Relaxed crystal structures

Cd4GeS6 (Cc), relaxed in r2SCANh:
{"group": "Cc", "cell": {"a": 12.452, "b": 7.159, "c": 12.493, "beta": 110.14}, "sites": [["Cd", "4a", 0, 0.0802, 0], ["Cd", "4a", 0.1341, 0.3002, 0.3445], ["Cd", "4a", 0.3181, 0.3866, 0.6913], ["Cd", "4a", 0.3447, 0.1066, 0.0023], ["Ge", "4a", 0.0683, 0.2289, 0.754], ["S", "4a", 0.1147, 0.4792, 0.6758], ["S", "4a", 0.1413, 0.0196, 0.2039], ["S", "4a", 0.1429, 0.2721, 0.9394], ["S", "4a", 0.3231, 0.2451, 0.5066], ["S", "4a", 0.3816, 0.2642, 0.1985], ["S", "4a", 0.4499, 0.2758, 0.8856]]}

CdSO4 (Pmn21), relaxed in r2SCANh:
{"group": "Pmn2_1", "cell": {"a": 6.56, "b": 4.705, "c": 4.732}, "sites": [["Cd", "2a", 0, 0.1372, 0], ["S", "2a", 0, 0.6657, 0.5224], ["O", "2a", 0, 0.6999, 0.2132], ["O", "2a", 0, 0.3602, 0.5834], ["O", "4b", 0.1795, 0.8062, 0.6515]]}

CdSO4 (Cmcm), relaxed in r2SCANh:
{"group": "Cmcm", "cell": {"a": 5.331, "b": 8.211, "c": 7.169}, "sites": [["Cd", "4a", 0, 0, 0], ["S", "4c", 0, 0.3595, 0.25], ["O", "8f", 0, 0.2638, 0.079], ["O", "8g", 0.2272, 0.4662, 0.25]]}

CdS2O7 (P21), relaxed in r2SCANh:
{"group": "P2_1", "cell": {"a": 5.115, "b": 8.635, "c": 7.292, "beta": 110.06}, "sites": [["Cd", "2a", 0.1998, 0.25, 0.2177], ["S", "2a", 0.7867, 0.477, 0.4065], ["S", "2a", 0.4197, 0.5684, 0.0233], ["O", "2a", 0.5796, 0.5985, 0.2554], ["O", "2a", 0.6248, 0.3403, 0.408], ["O", "2a", 0.0157, 0.45, 0.3378], ["O", "2a", 0.865, 0.5655, 0.5841], ["O", "2a", 0.6325, 0.5669, 0.9349], ["O", "2a", 0.2415, 0.7024, 0.9761], ["O", "2a", 0.2768, 0.4225, 1.0059]]}

Ge(SO4)2 (P21/c), relaxed in r2SCANh:
{"group": "P2_1/c", "cell": {"a": 4.96, "b": 6.851, "c": 8.887, "beta": 123.99}, "sites": [["Ge", "2a", 0, 0, 0], ["S", "4e", 0.3144, 0.3154, 0.3074], ["O", "4e", 0.1781, 0.4654, 0.1778], ["O", "4e", 0.2188, 0.1126, 0.2329], ["O", "4e", 0.2325, 0.3274, 0.4467], ["O", "4e", 0.6798, 0.3087, 0.4173]]}

CdS2O7 (P21/c), relaxed in r2SCANh:
{"group": "P2_1/c", "cell": {"a": 7.379, "b": 11.002, "c": 8.503, "beta": 105.92}, "sites": [["Cd", "4e", 0.2308, 0.6007, 0.763], ["S", "4e", 0.4495, 0.6399, 0.2006], ["S", "4e", 0.1249, 0.6029, 0.3179], ["O", "4e", 0.3466, 0.5806, 0.3281], ["O", "4e", 0.0755, 0.7197, 0.2411], ["O", "4e", 0.1271, 0.598, 0.4868], ["O", "4e", 0.0272, 0.5031, 0.2208], ["O", "4e", 0.6297, 0.5798, 0.2479], ["O", "4e", 0.333, 0.6089, 0.04], ["O", "4e", 0.4635, 0.7686, 0.2354]]}

CdS2O7 (P21/c), relaxed in r2SCANh:
{"group": "P2_1/c", "cell": {"a": 7.978, "b": 8.511, "c": 8.475, "beta": 102.95}, "sites": [["Cd", "4e", 0.7305, 0.9674, 0.7709], ["S", "4e", 0.8291, 0.3686, 0.6454], ["S", "4e", 0.6969, 0.571, 0.8622], ["O", "4e", 0.8526, 0.4837, 0.8006], ["O", "4e", 0.7676, 0.2218, 0.6945], ["O", "4e", 0.0023, 0.3637, 0.6213], ["O", "4e", 0.707, 0.4447, 0.5156], ["O", "4e", 0.6562, 0.7088, 0.7632], ["O", "4e", 0.7805, 0.6023, 0.028], ["O", "4e", 0.558, 0.4588, 0.8398]]}

CdGeO3 (R-3), relaxed in r2SCANh:
{"group": "R-3", "cell": {"a": 5.093, "c": 14.969}, "sites": [["Cd", "6c", 0, 0, 0.3663], ["Ge", "6c", 0, 0, 0.1595], ["O", "18f", 0.323, 0.0495, 0.2375]]}

CdS2O7 (P21/c), relaxed in r2SCANh:
{"group": "P2_1/c", "cell": {"a": 7.412, "b": 8.833, "c": 9.931, "beta": 110.94}, "sites": [["Cd", "4e", 0.2472, 0.0092, 0.26], ["S", "4e", 0.9225, 0.7577, 0.038], ["S", "4e", 0.3185, 0.7066, 0.0679], ["O", "4e", 0.1165, 0.6547, 0.0854], ["O", "4e", -0.0343, 0.8885, 0.1309], ["O", "4e", 0.7884, 0.6535, 0.0631], ["O", "4e", 0.8766, 0.7918, 0.8873], ["O", "4e", 0.3469, 0.8635, 0.1106], ["O", "4e", 0.4491, 0.6018, 0.1656], ["O", "4e", 0.2919, 0.6856, 0.918]]}

GeSO4 (Pnma), relaxed in r2SCANh:
{"group": "Pnma", "cell": {"a": 8.922, "b": 5.094, "c": 7.345}, "sites": [["Ge", "4c", 0.2158, 0.25, 0.2772], ["S", "4c", 0.0975, 0.25, 0.6851], ["O", "4c", 0.9492, 0.25, 0.609], ["O", "4c", 0.2188, 0.25, 0.5445], ["O", "8d", 0.1218, 0.0147, 0.8014]]}

GeS2 (I-42d), relaxed in r2SCANh:
{"group": "I-42d", "cell": {"a": 5.667, "c": 9}, "sites": [["Ge", "4a", 0, 0, 0], ["S", "8d", 0.2274, 0.25, 0.125]]}
